Relaxed structures from a DFT study of the aqueous equilibrium [Ru(C2H4NO2)(H2O)4]²⁺ ⇌ [Ru(C2H4NO2)(OH)(H2O)3]⁺ + H⁺; ligand, in any protonation state: glycinate

They can include metastable forms and fragments. Learned potentials proposed many of the starting structures.

A dissolved species (2 C, 12 H, 1 N, 6 O and 1 Ru atoms, charge +2, doublet), relaxed in B3LYP-D4 in a continuum of water:
22
pbc="F F F"
Ru 0.138 0.31 0.4
N -1.004 -0.357 -1.197
C -0.758 -1.809 -1.391
C -0.16 -2.445 -0.146
O 0.337 -1.615 0.749
O -0.106 -3.659 -0.003
H -2 -0.194 -1.012
H -0.796 0.153 -2.062
H -1.68 -2.337 -1.669
H -0.027 -1.946 -2.202
O 1.295 0.847 2.119
O -1.508 0.353 1.619
O 1.82 0.294 -0.762
O -0.108 2.345 0.043
H 1.874 1.619 1.993
H 1.877 0.133 2.43
H -1.416 0.89 2.427
H -2.383 0.55 1.24
H 1.749 0.437 -1.723
H 2.566 0.833 -0.443
H 0.518 2.959 0.465
H -0.227 2.639 -0.876

A dissolved species (2 C, 12 H, 1 N, 6 O and 1 Ru atoms, charge +2, doublet), relaxed in B3LYP-D4 in a continuum of water:
22
pbc="F F F"
Ru 0.253 -0.428 -0.161
N -0.161 1.582 0.142
C -1.345 1.7 1.032
C -1.599 0.411 1.798
O -0.987 -0.664 1.346
O -2.361 0.369 2.754
H 0.646 2.046 0.571
H -0.333 2.08 -0.737
H -2.239 1.889 0.42
H -1.231 2.534 1.737
O 0.567 -2.533 -0.402
O 1.589 -0.176 -1.737
O -1.3 -0.573 -1.485
O 1.821 -0.342 1.151
H 2.313 0.49 1.269
H 0.028 -3.071 0.203
H -1.557 0.202 -2.015
H 1.707 -0.926 -2.346
H 1.506 0.626 -2.282
H -1.28 -1.34 -2.086
H 2.479 -1.057 1.083
H 1.485 -2.821 -0.256

A dissolved species (2 C, 12 H, 1 N, 6 O and 1 Ru atoms, charge +2, doublet), relaxed in B3LYP-D4 in a continuum of water:
22
pbc="F F F"
Ru -0.24 0.087 -0.45
N 1.089 0.317 1.123
C 0.699 -0.607 2.219
C -0.747 -1.056 2.081
O -1.308 -0.854 0.906
O -1.341 -1.61 2.995
H 2.058 0.137 0.841
H 1.072 1.285 1.461
H 0.853 -0.147 3.204
H 1.32 -1.513 2.163
O -1.729 -0.18 -1.969
O 0.667 -1.672 -0.977
O 0.897 1.071 -1.889
O -1.181 1.839 0.028
H 0.485 -1.995 -1.877
H 0.421 1.469 -2.639
H -1.732 2.228 -0.675
H -2.404 -0.84 -1.735
H -1.383 -0.457 -2.835
H -0.674 2.566 0.432
H 1.62 -1.788 -0.814
H 1.558 1.72 -1.591

A dissolved species (2 C, 12 H, 1 N, 6 O and 1 Ru atoms, charge +2, doublet), relaxed in B3LYP-D4 in a continuum of water:
22
pbc="F F F"
Ru 0.469 -0.186 -0.026
N -1.536 0.147 0.38
C -1.949 1.435 -0.237
C -0.967 1.881 -1.309
O 0.199 1.271 -1.32
O -1.234 2.784 -2.091
H -2.106 -0.618 0.005
H -1.725 0.165 1.387
H -1.958 2.219 0.535
H -2.958 1.366 -0.665
O -0.007 -1.546 -1.482
O 2.542 -0.367 -0.548
O 0.758 -1.724 1.345
O 0.996 1.167 1.417
H 0.684 -2.189 -1.723
H -0.848 -2.035 -1.434
H 2.745 -1.082 -1.176
H 3.135 -0.513 0.21
H 1.467 -2.363 1.152
H -0.018 -2.234 1.637
H 0.408 1.321 2.178
H 1.904 1.102 1.764

A dissolved species (2 C, 14 H, 1 N, 7 O and 1 Ru atoms, charge +2, doublet), relaxed in B3LYP-D4 in a continuum of water:
25
pbc="F F F"
Ru -0.957 -0.243 -0.879
N 2.244 -0.227 2.47
C 1.977 1.155 1.999
C 0.92 1.206 0.908
O 0.605 2.314 0.451
O 0.445 0.067 0.552
H 2.972 -0.229 3.198
H 1.402 -0.664 2.87
H 2.914 1.579 1.614
H 1.644 1.758 2.855
O -2.415 -0.06 0.352
O -2.248 -0.713 -2.458
O 0.649 -0.354 -2.277
O -1.175 1.782 -1.384
O -0.693 -2.288 -0.433
H -2.809 0.019 -2.77
H -0.56 2.233 -0.736
H 0.519 0.103 -3.125
H -2.464 -0.821 0.956
H -0.09 -2.429 0.319
H 2.568 -0.836 1.705
H -2.843 -1.469 -2.311
H -2.069 2.113 -1.191
H -1.516 -2.752 -0.195
H 0.98 -1.244 -2.49

A dissolved species (2 C, 14 H, 1 N, 7 O and 1 Ru atoms, charge +2, doublet), relaxed in B3LYP-D4 in a continuum of water:
25
pbc="F F F"
Ru -0.97 -0.285 -0.915
N 2.188 -0.234 2.523
C 1.921 1.143 2.037
C 0.897 1.174 0.915
O 0.577 2.288 0.455
O 0.456 0.039 0.534
H 2.535 -0.845 1.77
H 2.896 -0.226 3.27
H 2.866 1.574 1.678
H 1.558 1.746 2.88
O -2.395 -0.04 0.343
O -2.461 -0.683 -2.376
O 0.575 -0.592 -2.351
O -0.99 1.688 -1.487
O -0.787 -2.306 -0.478
H -3.324 -0.902 -1.981
H -0.452 2.159 -0.773
H 1.408 -0.116 -2.189
H -2.043 0.214 1.213
H -0.422 -2.515 0.401
H 1.339 -0.675 2.905
H -2.252 -1.423 -2.971
H -1.871 2.095 -1.541
H -1.596 -2.837 -0.577
H 0.349 -0.44 -3.285

A dissolved species (2 C, 14 H, 1 N, 7 O and 1 Ru atoms, charge +2, doublet), relaxed in B3LYP-D4 in a continuum of water:
25
pbc="F F F"
Ru -0.701 -0.996 0.66
N 0.898 2.12 -2.372
C 2.025 1.424 -1.702
C 1.555 0.388 -0.695
O 2.414 -0.262 -0.083
O 0.281 0.28 -0.572
H 0.302 2.621 -1.698
H 0.292 1.463 -2.883
H 2.642 2.173 -1.189
H 2.636 0.931 -2.469
O -0.637 -2.424 -0.618
O -2.457 -0.264 -0.26
O -0.735 0.536 2.14
O 1.042 -1.804 1.511
O -1.834 -2.164 1.977
H 1.25 2.811 -3.049
H -1.311 -2.291 -1.307
H -3.194 -0.099 0.353
H -2.321 0.574 -0.736
H -1.032 1.416 1.852
H 0.09 0.674 2.636
H 1.766 -1.309 1.028
H 1.141 -1.587 2.453
H -1.4 -2.397 2.817
H -2.713 -1.815 2.207

A dissolved species (2 C, 14 H, 1 N, 7 O and 1 Ru atoms, charge +2, doublet), relaxed in B3LYP-D4 in a continuum of water:
25
pbc="F F F"
Ru -0.103 1.356 -0.251
N -0.754 -3.07 0.924
C 0.663 -2.683 1.143
C 0.933 -1.234 0.776
O 2.085 -0.799 0.915
O -0.085 -0.58 0.345
H -1.398 -2.496 1.485
H -0.905 -4.055 1.186
H 0.908 -2.84 2.202
H 1.301 -3.337 0.534
O 1.934 1.69 0.126
O -0.215 3.296 -1.029
O 0.41 0.699 -2.211
O -2.162 1.045 -0.611
O -0.494 1.999 1.513
H -0.122 -0.026 -2.581
H -1.437 1.884 1.721
H 2.07 2.343 0.835
H 0.613 3.645 -1.401
H -2.456 1.29 -1.506
H -0.905 3.452 -1.697
H -1.031 -2.964 -0.061
H 1.341 0.459 -2.356
H -2.425 0.115 -0.495
H 2.236 0.81 0.492

A dissolved species (2 C, 12 H, 1 N, 6 O and 1 Ru atoms, charge +2, doublet), relaxed in B3LYP-D4 in a continuum of water:
22
pbc="F F F"
Ru 0.306 -0.13 -0.403
N -0.265 0.478 1.495
C -1.736 0.683 1.511
C -2.29 0.858 0.106
O -1.503 0.477 -0.879
O -3.418 1.287 -0.094
H 0.003 -0.199 2.215
H 0.213 1.351 1.743
H -2.219 -0.209 1.935
H -2.012 1.547 2.13
O 1.033 1.733 -0.844
O 0.779 -0.672 -2.422
O -0.407 -2.011 -0.022
O 2.218 -0.782 0.099
H -0.042 -2.731 -0.567
H 1.349 2.317 -0.131
H 1.229 -1.529 -2.518
H 2.623 -0.438 0.914
H 2.899 -0.751 -0.596
H -0.445 -2.334 0.896
H -0.001 -0.722 -3.001
H 1.686 1.775 -1.565

A dissolved species (2 C, 14 H, 1 N, 7 O and 1 Ru atoms, charge +2, doublet), relaxed in B3LYP-D4 in a continuum of water:
25
pbc="F F F"
Ru 0.523 0.49 -0.586
N 0.078 -1.446 0.094
C -1.285 -1.759 0.552
C -1.644 -1.058 1.838
O -0.858 -0.454 2.553
O -2.922 -1.211 2.144
H 0.743 -1.696 0.837
H 0.293 -2.092 -0.673
H -2.013 -1.49 -0.223
H -1.385 -2.841 0.743
O 1.015 2.443 -1.335
O 2.548 -0.118 -0.879
O 1.031 0.989 1.344
O 0.202 -0.069 -2.559
O -1.308 1.007 -0.327
H -1.485 1.883 -0.708
H 1.952 2.68 -1.23
H 0.984 1.94 1.546
H 0.089 0.675 -3.177
H 2.964 -0.683 -0.206
H 3.186 0.59 -1.073
H -0.532 -0.685 -2.732
H 0.519 3.168 -0.917
H -3.119 -0.78 2.999
H 0.424 0.521 1.976

A dissolved species (2 C, 14 H, 1 N, 7 O and 1 Ru atoms, charge +2, doublet), relaxed in B3LYP-D4 in a continuum of water:
25
pbc="F F F"
Ru -0.843 -0.825 -0.728
N 1.7 2.654 0.969
C 2.363 1.352 1.228
C 1.575 0.175 0.681
O 2.043 -0.963 0.829
O 0.467 0.478 0.105
H 0.762 2.696 1.393
H 2.254 3.428 1.361
H 3.359 1.368 0.764
H 2.484 1.233 2.314
O -1.978 0.894 -1.206
O -2.337 -2.079 -1.486
O -1.787 -1.001 1.173
O 0.281 -2.539 -0.28
O 0.022 -0.753 -2.438
H 1.586 2.832 -0.039
H -2.889 0.88 -0.865
H -1.582 1.71 -0.853
H -2.385 -2.962 -1.079
H -3.241 -1.72 -1.477
H -1.364 -1.602 1.81
H -1.969 -0.175 1.651
H 1.094 -2.157 0.161
H 0.589 -2.992 -1.083
H -0.205 0.069 -2.906

A dissolved species with 12 outer waters (2 C, 36 H, 1 N, 18 O and 1 Ru atoms, charge +2, doublet), relaxed in B3LYP-D4 in a continuum of water:
58
pbc="F F F"
Ru -0.978 -0.399 0.446
N -0.666 1.533 1.14
C -1.947 2.034 1.686
C -2.818 0.891 2.18
O -2.516 -0.303 1.711
O -3.761 1.072 2.94
H 0.041 1.527 1.881
H -0.305 2.178 0.421
H -2.507 2.539 0.885
H -1.789 2.756 2.499
O -1.498 -2.388 -0.239
O 0.652 -0.417 -0.863
O -2.128 0.438 -1.054
O 0.21 -1.183 1.893
H 0.946 -0.596 2.249
H -1.643 -3.053 0.491
H -1.548 0.922 -1.71
H 0.887 -1.328 -1.181
H 0.485 0.186 -1.646
H -2.653 -0.25 -1.556
H 0.565 -2.104 1.74
H -0.752 -2.762 -0.764
O -0.176 1.457 -2.506
H 0.219 2.23 -2.026
H -0.091 1.613 -3.477
O 0.891 3.195 -0.775
H 1.176 4.134 -0.852
H 1.661 2.681 -0.441
O -2.883 -2.466 3.424
H -2.798 -1.665 2.859
H -2.387 -2.258 4.231
O 2.652 1.291 0.209
H 3.568 1.181 -0.14
H 2.109 0.59 -0.208
O 0.041 1.899 -5.199
H -0.733 1.594 -5.7
H 0.792 1.443 -5.611
O 5.245 1.083 -0.683
H 5.335 1.136 -1.648
H 5.662 0.239 -0.447
O -3.455 -1.635 -2.038
H -3.251 -1.912 -2.944
H -2.859 -2.166 -1.463
O 0.957 -3.036 -1.237
H 1.188 -3.424 -0.361
H 1.326 -3.617 -1.919
O 0.984 -3.689 1.422
H 0.096 -4.077 1.615
H 1.611 -4.119 2.024
O 1.997 0.539 2.716
H 2.738 0.219 3.251
H 2.388 0.849 1.857
O -1.676 -4.169 1.745
H -2.207 -4.97 1.619
H -2.128 -3.635 2.454
O 1.566 5.87 -1.019
H 1.911 6.259 -0.2
H 2.256 6.042 -1.679

A dissolved species (2 C, 11 H, 1 N, 6 O and 1 Ru atoms, charge +1, doublet), relaxed in B3LYP-D4 in a continuum of water:
21
pbc="F F F"
Ru -0.19 0.239 -0.463
N 1.373 -0.302 0.781
C 0.961 -1.477 1.587
C -0.174 -2.241 0.919
O -0.835 -1.602 -0.008
O -0.468 -3.381 1.275
H 1.691 0.45 1.398
H 2.175 -0.547 0.191
H 1.805 -2.153 1.779
H 0.578 -1.127 2.558
O 0.896 -0.391 -1.929
O -1.348 0.965 1.183
O 0.409 2.239 -0.779
O -1.87 0.669 -1.75
H 0.44 -0.244 -2.774
H -1.988 1.665 0.971
H -0.882 1.255 1.984
H 0.079 2.655 -1.594
H 1.367 2.402 -0.761
H -1.621 1.043 -2.612
H -2.4 -0.119 -1.958

A dissolved species (2 C, 11 H, 1 N, 6 O and 1 Ru atoms, charge +1, doublet), relaxed in B3LYP-D4 in a continuum of water:
21
pbc="F F F"
Ru 0.303 -0.428 -0.051
N -1.163 0.941 -0.573
C -1.63 1.635 0.653
C -0.607 1.543 1.777
O 0.314 0.627 1.649
O -0.683 2.271 2.765
H -0.798 1.626 -1.242
H -1.954 0.486 -1.037
H -2.544 1.142 1.017
H -1.87 2.688 0.454
O -1.122 -1.59 0.54
O 1.858 0.865 -0.752
O 0.42 -1.403 -1.92
O 1.846 -1.788 0.605
H -0.762 -2.436 0.853
H 2.664 0.424 -1.069
H 0.794 -2.301 -1.905
H 1.6 -2.727 0.543
H 1.639 1.541 -1.415
H 2.104 -1.653 1.533
H -0.408 -1.463 -2.426

A dissolved species (2 C, 11 H, 1 N, 6 O and 1 Ru atoms, charge +1, doublet), relaxed in B3LYP-D4 in a continuum of water:
21
pbc="F F F"
Ru 0.392 0.349 0.113
N -0.733 -0.874 -1.124
C -1.081 -2.117 -0.39
C -0.971 -1.932 1.117
O -0.289 -0.897 1.525
O -1.467 -2.747 1.893
H -1.588 -0.397 -1.424
H -0.225 -1.108 -1.982
H -2.089 -2.468 -0.65
H -0.367 -2.908 -0.665
O 1.597 1.506 1.483
O -1.301 1.593 0.527
O 1.909 -0.768 -0.307
O 0.949 1.772 -1.347
H 1.336 2.439 1.564
H 1.59 1.159 2.391
H -1.113 2.534 0.68
H -2.066 1.562 -0.072
H 2.714 -0.391 0.084
H 1.772 2.257 -1.16
H 1.034 1.438 -2.256

A dissolved species (2 C, 11 H, 1 N, 6 O and 1 Ru atoms, charge +1, doublet), relaxed in B3LYP-D4 in a continuum of water:
21
pbc="F F F"
Ru 0.202 0.191 0.454
N 0.127 -1.057 -1.198
C -1.285 -1.444 -1.447
C -2.259 -0.472 -0.796
O -1.77 0.309 0.127
O -3.45 -0.467 -1.106
H 0.697 -1.896 -1.061
H 0.509 -0.588 -2.025
H -1.498 -1.52 -2.522
H -1.472 -2.43 -0.994
O 0.043 -1.39 1.549
O 0.412 1.926 -0.782
O 0.133 1.434 2.218
O 2.304 0.216 0.666
H 0.116 -1.145 2.486
H 0.933 2.656 -0.408
H 0.719 1.815 -1.698
H -0.698 1.928 2.313
H 0.838 2.101 2.271
H 2.765 -0.597 0.397
H 2.635 0.431 1.555

A dissolved species (2 C, 13 H, 1 N, 7 O and 1 Ru atoms, charge +1, doublet), relaxed in B3LYP-D4 in a continuum of water:
24
pbc="F F F"
Ru 0.478 0.147 0.648
N 0.473 0.392 -1.43
C -0.817 0.278 -2.142
C -1.441 -1.101 -1.889
O -2.656 -1.142 -1.568
O -0.67 -2.102 -1.972
H 0.885 1.307 -1.64
H 1.129 -0.294 -1.82
H -1.486 1.074 -1.795
H -0.658 0.397 -3.227
O 0.181 2.173 1.003
O 0.595 -1.916 0.356
O 2.385 0.304 0.501
O -1.626 -0.128 0.894
O 0.589 -0.039 2.792
H 0.564 2.798 0.362
H 0.469 2.473 1.883
H 0.242 -2.17 -0.544
H 1.5 -2.267 0.423
H 2.768 0.679 1.312
H -2.091 0.536 1.428
H -2.221 -0.387 0.155
H -0.051 -0.671 3.162
H 1.458 -0.342 3.107

A dissolved species (2 C, 13 H, 1 N, 7 O and 1 Ru atoms, charge +1, doublet), relaxed in B3LYP-D4 in a continuum of water:
24
pbc="F F F"
Ru 1.425 -0.427 0.81
N -2.946 0.936 -2.279
C -2.396 -0.098 -1.368
C -1.002 0.271 -0.882
O -0.488 -0.578 -0.087
O -0.48 1.333 -1.278
H -3.02 1.853 -1.815
H -3.887 0.675 -2.604
H -3.075 -0.205 -0.511
H -2.36 -1.054 -1.907
O 2.214 -1.402 -0.68
O 0.988 -2.259 1.793
O 1.889 1.379 -0.176
O 0.394 0.726 2.324
O 3.07 -0.331 1.874
H -2.353 1.065 -3.111
H 2.171 -2.356 -0.508
H 0.044 -2.384 1.993
H 1.449 -2.357 2.644
H 1.057 1.542 -0.709
H 2.606 1.262 -0.822
H 0.38 0.322 3.208
H 0.741 1.625 2.45
H 3.578 0.463 1.643

A dissolved species (2 C, 13 H, 1 N, 7 O and 1 Ru atoms, charge +1, doublet), relaxed in B3LYP-D4 in a continuum of water:
24
pbc="F F F"
Ru 0.147 -0.054 -0.879
N 0.356 1.337 0.671
C 0.271 0.942 2.094
C -1.14 0.631 2.607
O -1.233 0.381 3.827
O -2.123 0.658 1.799
H -0.32 2.089 0.495
H 1.271 1.777 0.53
H 0.906 0.059 2.258
H 0.671 1.753 2.722
O -1.873 0.103 -0.637
O 0.14 -1.789 0.372
O -0.112 -1.423 -2.522
O 2.219 -0.291 -1.03
O 0.191 1.488 -2.03
H -0.43 -1.803 1.159
H -2.051 0.33 0.36
H 0.713 -1.674 -2.973
H 0.255 1.21 -2.959
H 2.518 -1.108 -1.467
H -2.374 -0.696 -0.87
H -0.039 -2.617 -0.104
H 2.727 -0.223 -0.202
H -0.692 -1.079 -3.223

A dissolved species (2 C, 11 H, 1 N, 6 O and 1 Ru atoms, charge +1, doublet), relaxed in B3LYP-D4 in a continuum of water:
21
pbc="F F F"
Ru -0.091 -0.451 0.237
N -0.465 1.396 -0.626
C 0.773 2.213 -0.569
C 2.013 1.347 -0.393
O 1.813 0.123 0.013
O 3.138 1.805 -0.587
H -0.765 1.286 -1.599
H -1.226 1.888 -0.149
H 0.883 2.84 -1.464
H 0.725 2.878 0.306
O 0.487 -2.336 1.116
O -0.27 0.41 1.956
O -2.097 -1.117 0.277
O 0.055 -1.386 -1.684
H 1.097 -2.239 1.867
H -0.247 -2.877 1.453
H -0.171 -0.245 2.667
H -2.309 -1.8 0.937
H -2.768 -0.422 0.386
H -0.411 -0.98 -2.434
H -0.165 -2.333 -1.708

A dissolved species with 12 outer waters (2 C, 35 H, 1 N, 18 O and 1 Ru atoms, charge +1, doublet), relaxed in B3LYP-D4 in a continuum of water:
57
pbc="F F F"
Ru -0.144 -0.865 0.539
N -1.104 -2.383 -0.507
C -1.057 -3.617 0.307
C -0.948 -3.303 1.791
O -0.509 -2.108 2.094
O -1.217 -4.145 2.646
H -2.079 -2.118 -0.67
H -0.699 -2.562 -1.436
H -1.928 -4.261 0.127
H -0.153 -4.186 0.039
O 0.875 0.642 1.707
O -2.017 0.015 0.894
O 1.585 -1.716 0.179
O 0.049 0.46 -1.073
H 0.229 1.339 1.98
H 1.3 0.299 2.548
H -1.928 0.891 1.342
H -2.574 0.155 0.064
H 2.285 -1.283 0.694
H 0.988 0.613 -1.419
H -0.485 0.191 -1.873
O 2.479 -1.913 -2.272
H 2.165 -1.916 -1.315
H 3.231 -2.522 -2.313
O 2.971 1.914 0.438
H 3.742 1.907 1.023
H 2.247 1.456 0.932
O -3.386 0.383 -1.321
H -3.381 1.366 -1.434
H -2.78 0.052 -2.017
O 2.025 -0.281 3.904
H 2.34 0.424 4.489
H 1.242 -0.68 4.364
O 2.447 0.851 -2.035
H 2.701 -0.088 -2.169
H 2.878 1.147 -1.202
O -1.386 -0.352 -3.169
H -1.306 0.193 -3.966
H -0.907 -1.199 -3.36
O 1.849 4.235 -0.552
H 1.951 4.962 0.08
H 2.323 3.47 -0.144
O 0.053 -2.624 -3.252
H 0.065 -3.316 -3.929
H 0.998 -2.439 -3.017
O -0.652 3.104 -0.543
H -0.41 2.172 -0.75
H 0.202 3.601 -0.584
O -0.256 -1.479 4.752
H -0.951 -0.845 4.984
H -0.44 -1.732 3.815
O -3.221 3.133 -1.489
H -2.278 3.257 -1.225
H -3.283 3.495 -2.386
O -1.192 2.361 1.969
H -1.505 3.014 2.612
H -1.044 2.833 1.107
